Relaxed surfaces of LiBa3RuIrO9 (P63mc)

Miller indices refer to the conventional cell with roughly a = 5.9 Å, c = 14.2 Å. A slab's termination, or an adsorbate's site, needn't be the most stable one. Unless it was free, the lattice is the bulk crystal's, which may come from another functional.

A (0001) slab (12 Ba, 4 Ir, 4 Li, 36 O and 4 Ru atoms), relaxed in r2SCAN with the first 22 atoms held:
60
Lattice="5.7927 0 0 0 10.0333 0 0 0 30.0385" pbc="T T F"
Ru 0 3.344 12.896
Ru 2.896 8.361 12.896
O 0 1.743 13.844
Ba 2.896 1.672 13.8
O 1.387 4.145 13.844
O 4.406 4.145 13.844
Ba 0 6.689 13.8
O 2.896 6.76 13.844
O 1.51 9.162 13.844
O 4.283 9.162 13.844
Li 0 0 15.019
Li 2.896 5.017 15.019
O 1.515 0.875 16.253
O 4.278 0.875 16.253
Ba 0 3.344 16.286
O 2.896 3.267 16.253
O 1.381 5.891 16.253
O 4.412 5.891 16.253
O 0 8.284 16.253
Ba 2.896 8.361 16.286
Ir 2.896 1.672 17.247
Ir 0 6.689 17.247
Li 0 0.002 8.529
O 1.498 9.192 9.124
O 4.295 9.192 9.124
O 0 1.713 9.151
O 1.385 4.138 9.197
O 4.407 4.138 9.197
O 2.896 6.785 9.169
Ba 2.896 1.728 9.407
Ba 0 6.633 9.353
Ir 0 3.336 10.113
Ir 2.896 8.373 10.094
O 1.588 7.619 11.443
O 4.204 7.619 11.443
O 1.316 2.574 11.475
O 4.476 2.574 11.475
O 0 4.854 11.458
Ba 2.896 5.018 11.522
O 2.896 9.88 11.463
Ba 0 0.003 11.635
Ba 2.896 5.021 18.525
O 2.896 0.168 18.583
O 1.585 2.447 18.556
O 4.207 2.447 18.556
O 0 5.173 18.564
O 1.304 7.432 18.586
O 4.488 7.432 18.586
Ba 0 10.029 18.655
Ru 2.896 1.687 20.039
Ru 0 6.687 20.056
Ba 0 3.296 20.699
Ba 2.896 8.428 20.767
O 1.497 0.899 20.884
O 4.296 0.899 20.884
O 2.896 3.327 20.942
O 0 8.295 20.902
O 1.414 5.877 20.961
O 4.378 5.877 20.961
Li 2.896 5.025 21.601

A (10-10) slab (18 Ba, 6 Ir, 6 Li, 54 O and 6 Ru atoms), relaxed in r2SCAN:
90
Lattice="5.7927 0 0 0 14.2385 0 0 0 30.85" pbc="T T F"
O 2.896 10.645 8.065
Ba 0 10.871 8.108
Li 0 7.277 8.418
O 1.506 8.256 8.681
O 4.287 8.256 8.681
O 1.495 13.001 8.868
O 4.297 13.001 8.868
Ir 2.896 9.252 9.46
O 0 5.942 9.646
Ru 2.896 12.04 9.558
Ba 2.896 1.077 9.685
O 0 1.202 9.666
Ba 2.896 5.864 9.771
O 1.583 10.546 10.27
O 4.21 10.546 10.27
O 1.337 3.542 10.497
O 4.456 3.542 10.497
O 2.896 8.239 11.072
Ir 0 2.223 11.197
Ru 0 4.93 11.221
O 2.896 12.95 11.215
Ba 0 8.367 11.313
Ba 0 13.04 11.27
O 1.385 1.209 12.012
O 4.408 1.209 12.012
O 1.387 5.902 12.027
O 4.406 5.902 12.027
O 0 3.55 12.746
Ba 2.896 3.543 12.917
Li 2.896 7.078 12.945
Ba 2.896 10.693 12.888
Li 2.896 14.171 12.939
O 0 10.65 13.088
O 1.383 8.317 13.787
O 4.41 8.317 13.787
O 1.386 13.032 13.808
O 4.406 13.032 13.808
Ba 0 1.24 14.565
Ba 0 5.841 14.569
O 2.896 5.897 14.647
Ir 0 9.309 14.592
Ru 0 12.079 14.599
O 2.896 1.192 14.668
O 1.301 10.641 15.34
O 4.492 10.641 15.34
O 1.595 3.522 15.51
O 4.198 3.522 15.51
O 0 8.311 16.182
O 0 13.017 16.203
Ir 2.896 2.19 16.258
Ru 2.896 4.96 16.251
Ba 2.896 8.359 16.285
Ba 2.896 12.96 16.281
O 1.51 5.912 17.042
O 4.283 5.912 17.042
O 1.513 1.197 17.063
O 4.279 1.197 17.063
O 2.896 3.53 17.762
Li 0 7.052 17.911
Ba 0 10.662 17.933
Li 0 14.197 17.905
Ba 0 3.573 17.962
O 2.896 10.67 18.104
O 1.512 8.329 18.838
O 4.281 8.329 18.838
O 1.51 13.021 18.823
O 4.283 13.021 18.823
Ba 2.896 1.248 19.537
O 0 5.831 19.635
Ba 2.896 5.921 19.58
Ru 2.896 12.049 19.629
Ir 2.896 9.342 19.653
O 0 1.119 19.778
O 1.56 10.662 20.353
O 4.233 10.662 20.353
O 1.314 3.426 20.58
O 4.479 3.426 20.58
Ba 0 12.984 21.079
Ba 0 8.196 21.165
O 2.896 8.321 21.184
O 2.896 13.061 21.204
Ru 0 4.921 21.292
Ir 0 2.132 21.39
O 1.401 5.882 21.982
O 4.392 5.882 21.982
O 1.39 1.136 22.169
O 4.403 1.136 22.169
Li 2.896 0.157 22.432
Ba 2.896 3.752 22.742
O 0 3.526 22.785

A (0001) slab (6 Ba, 2 Ir, 2 Li, 18 O and 2 Ru atoms), relaxed in r2SCAN with the first 10 atoms held:
30
Lattice="5.7927 0 0 -2.8964 5.0167 0 0 0 28.8634" pbc="T T F"
Ru 0 3.344 12.896
O 0 1.743 13.844
Ba 2.896 1.672 13.8
O -1.387 4.145 13.844
O 1.387 4.145 13.844
Li 0 0 15.019
O 1.515 0.875 16.253
O 4.278 0.875 16.253
Ba 0 3.344 16.286
O 2.896 3.267 16.253
Li 0 0 8.536
O 0 1.724 9.121
O -1.404 4.155 9.121
O 1.404 4.155 9.121
Ba 2.896 1.672 9.425
Ir 0 3.344 10.107
O -1.31 2.588 11.455
O 1.31 2.588 11.455
O 0 4.857 11.455
Ba 0 0 11.636
Ir 2.896 1.672 17.254
Ba 0 0 18.639
O 2.896 0.169 18.579
O 1.594 2.424 18.579
O 4.198 2.424 18.579
Ru 2.896 1.672 20.076
Ba 0 3.344 20.805
O 1.5 0.866 20.893
O 4.293 0.866 20.893
O 2.896 3.284 20.893

A (21-30) slab (36 Ba, 12 Ir, 12 Li, 108 O and 12 Ru atoms), relaxed in r2SCAN:
180
Lattice="14.2385 0 0 0 15.3261 0 0 0 28.7517" pbc="T T F"
O 10.665 12.653 8.015
O 13.105 11.012 8.302
O 8.2 11.135 8.26
O 1.132 9.321 8.601
O 6.007 9.322 8.616
Ba 10.874 15.225 8.847
O 3.541 7.747 8.95
O 8.34 13.741 9.095
O 13.041 13.629 9.153
Li 7.283 15.178 9.193
Ir 9.318 12.132 9.316
Ru 12.063 12.078 9.326
Ba 1.112 12.013 9.407
Ba 5.913 11.932 9.456
O 3.542 10.191 9.748
O 10.585 10.623 9.66
O 10.625 2.76 9.784
O 8.21 1.245 9.941
O 13.013 1.179 10.041
Ir 2.193 8.73 9.965
Ru 4.971 8.709 9.962
Ba 8.258 9.011 9.983
Ba 13.101 8.979 10.016
O 5.93 7.127 10.35
O 1.165 7.158 10.341
O 1.189 14.724 10.409
O 5.93 14.768 10.353
O 10.645 13.133 10.539
Ba 3.564 5.736 10.677
O 3.538 13.196 10.735
Ba 10.683 5.352 10.751
O 8.248 3.867 10.872
O 13.021 3.86 10.927
Li -0.001 5.583 10.931
Li 7.06 5.605 10.934
O 12.993 11.524 10.925
O 8.296 11.604 10.887
Ir 9.242 2.281 11.109
Ru 12.056 2.269 11.148
O 1.205 9.811 11.228
O 5.9 9.799 11.238
Ba 1.081 2.004 11.306
O 10.581 0.806 11.413
Ba 5.902 2.062 11.397
O 3.519 8.207 11.47
O 3.531 0.395 11.608
O 10.644 8.15 11.592
O 8.358 6.646 11.773
O 12.964 6.625 11.789
Ir 2.23 14.213 11.843
Ru 4.932 14.224 11.833
Ba 13.002 14.207 11.843
Ba 8.394 14.204 11.912
O 1.233 4.803 12.093
O 5.859 4.829 12.14
O 5.909 12.665 12.15
O 1.216 12.649 12.176
O 10.565 3.249 12.297
Ba 10.687 11.013 12.436
O 3.525 3.356 12.499
Ba 3.553 10.911 12.468
Li 7.072 10.974 12.464
Li 14.204 10.972 12.459
O 8.268 1.722 12.65
O 12.969 1.717 12.71
O 13.021 9.231 12.788
O 8.318 9.253 12.762
Ir 9.314 7.678 13.03
Ru 12.055 7.664 13.05
Ba 1.246 7.731 13.132
Ba 5.832 7.738 13.135
O 1.211 15.256 13.074
O 5.906 15.274 13.058
O 10.631 6.175 13.32
O 3.565 13.717 13.302
O 3.508 5.823 13.397
Ir 2.187 4.327 13.647
Ru 4.929 4.348 13.69
O 10.619 13.669 13.665
Ba 8.347 4.361 13.789
Ba 12.953 4.356 13.796
O 8.285 12.141 13.932
O 13.011 12.112 13.884
O 1.189 2.759 13.963
O 5.88 2.776 14.015
O 10.639 8.65 14.18
O 1.177 10.376 14.242
O 5.897 10.4 14.212
Ba 10.665 1.158 14.323
Ba 3.546 1.032 14.429
Li 7.06 1.094 14.392
Li 14.179 1.095 14.36
O 8.296 7.139 14.51
O 13.017 7.116 14.54
O 3.52 8.866 14.572
O 12.999 14.74 14.737
O 1.166 5.374 14.82
O 8.309 14.757 14.789
O 5.892 5.404 14.867
Ba 1.227 13.154 14.963
Ba 5.834 13.159 14.956
O 3.499 3.846 15.087
Ir 9.306 13.189 15.105
Ru 12.048 13.168 15.061
O 3.512 11.341 15.431
O 10.628 11.693 15.355
O 10.684 3.799 15.45
Ba 8.366 9.785 15.62
Ba 12.951 9.777 15.617
O 13.025 2.242 15.694
O 8.33 2.259 15.678
Ir 2.195 9.838 15.722
Ru 4.935 9.851 15.702
O 5.85 0.472 16.042
O 1.199 8.262 15.99
O 5.902 8.285 15.964
O 1.149 0.467 16.102
Ba 3.568 6.503 16.315
Li 7.085 6.544 16.292
Li 14.191 6.541 16.288
Ba 10.672 6.605 16.284
O 10.644 14.159 16.253
O 3.446 14.266 16.455
O 8.335 4.867 16.576
O 13.029 4.851 16.602
O 12.979 12.687 16.612
O 8.352 12.712 16.659
Ba 1.275 3.312 16.84
Ba 5.883 3.308 16.908
Ir 9.349 3.303 16.909
Ru 12.051 3.292 16.918
O 1.239 10.87 16.979
O 5.845 10.891 16.963
O 10.651 1.794 17.143
O 3.525 9.366 17.16
O 3.462 1.383 17.339
O 10.638 9.309 17.281
Ba 13.021 0.128 17.354
Ba 8.2 0.186 17.445
O 8.324 7.705 17.524
O 13.019 7.716 17.514
Ir 2.123 15.234 17.643
Ru 4.937 15.247 17.603
O 5.873 5.991 17.826
Li 7.119 11.932 17.821
Li 14.179 11.91 17.818
O 5.902 13.656 17.825
O 1.177 5.911 17.865
O 1.129 13.649 17.88
O 10.657 4.319 18.017
Ba 3.563 12.164 18.001
Ba 10.684 11.78 18.074
O 3.526 4.383 18.213
O 8.308 2.792 18.343
O 13.05 2.747 18.398
O 8.285 10.358 18.411
O 13.049 10.389 18.402
O 5.894 1.011 18.711
Ba 5.982 8.536 18.736
O 1.09 0.944 18.811
Ba 1.139 8.505 18.769
Ir 9.312 8.785 18.787
Ru 12.09 8.807 18.79
O 10.661 7.324 19.004
O 3.506 14.756 18.967
O 3.466 6.892 19.092
Ba 8.232 5.503 19.345
Ba 13.033 5.584 19.295
Ir 2.199 5.383 19.435
Ru 4.943 5.437 19.425
Li 0.164 2.338 19.559
O 5.921 3.887 19.598
O 1.221 3.775 19.657
O 10.66 9.769 19.802
Ba 3.755 2.291 19.905
O 13.126 8.193 20.135
O 8.251 8.194 20.151
O 5.986 6.504 20.45
O 1.081 6.381 20.492
O 3.546 4.863 20.736

A (11-20) slab (24 Ba, 8 Ir, 8 Li, 72 O and 8 Ru atoms), relaxed in r2SCAN:
120
Lattice="10.0333 0 0 0 14.2385 0 0 0 27.2621" pbc="T T F"
O 0.934 1.105 8.054
O 2.527 3.54 8.107
O 0.908 6.009 8.073
O 9.1 8.224 8.054
O 7.506 10.659 8.107
O 9.125 13.128 8.073
Ir 1.761 2.186 9.28
O 0.266 3.524 9.338
Ru 1.763 4.968 9.278
Ir 8.272 9.305 9.28
O 9.767 10.643 9.338
Ru 8.27 12.087 9.278
Ba 8.558 1.139 9.364
O 3.368 1.167 9.362
Ba 4.829 3.568 9.434
O 3.378 5.936 9.371
Ba 8.566 5.95 9.383
Ba 1.475 8.259 9.364
O 6.665 8.286 9.362
Ba 5.204 10.687 9.434
Ba 1.467 13.069 9.383
O 6.655 13.055 9.371
Li 5.013 7.095 9.658
Li 5.021 14.214 9.658
O 0.921 1.191 10.721
O 5.946 1.229 10.702
O 2.533 3.515 10.664
O 0.92 5.896 10.735
O 5.951 5.852 10.7
O 4.087 8.348 10.702
O 9.112 8.311 10.721
O 7.501 10.634 10.664
O 4.082 12.971 10.7
O 9.114 13.015 10.735
O 7.47 3.512 10.795
O 2.563 10.631 10.795
O 8.318 1.191 12.146
Ir 6.724 2.191 12.123
O 5.21 3.519 12.135
Ru 6.724 4.933 12.13
O 1.715 8.311 12.146
Ir 3.309 9.31 12.123
O 4.823 10.639 12.135
Ru 3.31 12.053 12.13
Ba 3.306 1.237 12.207
Ba 0.077 3.557 12.151
Ba 3.311 5.831 12.215
O 8.326 5.882 12.153
Li 0.013 7.067 12.189
Ba 6.727 8.356 12.207
Ba 9.956 10.677 12.151
O 1.707 13.001 12.153
Ba 6.722 12.951 12.215
Li 10.02 14.187 12.189
O 7.472 3.516 13.431
O 2.561 10.635 13.431
O 5.914 1.182 13.479
O 5.912 5.902 13.492
O 4.12 8.301 13.479
O 4.121 13.021 13.492
O 0.897 1.182 13.783
O 2.455 3.516 13.831
O 0.895 5.902 13.77
O 9.136 8.301 13.783
O 7.578 10.635 13.831
O 9.138 13.021 13.77
Ba 8.328 5.831 15.047
Ba 1.705 12.951 15.047
O 3.302 1.191 15.116
Ba 8.323 1.237 15.055
Ir 1.707 2.191 15.139
O 0.194 3.519 15.127
Ba 5.094 3.557 15.111
Ru 1.707 4.933 15.132
O 3.309 5.882 15.109
Li 5.03 7.067 15.073
O 6.732 8.311 15.116
Ba 1.711 8.356 15.055
Ir 8.326 9.31 15.139
O 9.84 10.639 15.127
Ba 4.939 10.677 15.111
Ru 8.326 12.053 15.132
O 6.724 13.001 15.109
Li 5.004 14.187 15.073
O 5.938 1.191 16.541
O 2.454 3.512 16.467
O 5.936 5.896 16.527
O 4.096 8.311 16.541
O 7.58 10.631 16.467
O 4.097 13.015 16.527
O 0.929 1.229 16.561
O 7.549 3.515 16.598
O 0.935 5.852 16.563
O 9.104 8.348 16.561
O 2.484 10.634 16.598
O 9.099 12.971 16.563
Li 10.029 7.095 17.604
Li 0.004 14.214 17.604
Ba 9.846 3.568 17.828
Ba 0.188 10.687 17.828
Ba 3.542 1.139 17.898
O 8.385 1.167 17.9
O 5.283 3.524 17.924
Ba 3.549 5.95 17.879
O 8.395 5.936 17.891
O 1.649 8.286 17.9
Ba 6.492 8.259 17.898
O 4.75 10.643 17.924
O 1.639 13.055 17.891
Ba 6.484 13.069 17.879
Ir 6.777 2.186 17.982
Ru 6.779 4.968 17.985
Ir 3.256 9.305 17.982
Ru 3.254 12.087 17.985
O 5.95 1.105 19.208
O 7.544 3.54 19.155
O 5.925 6.009 19.189
O 4.083 8.224 19.208
O 2.49 10.659 19.155
O 4.108 13.128 19.189
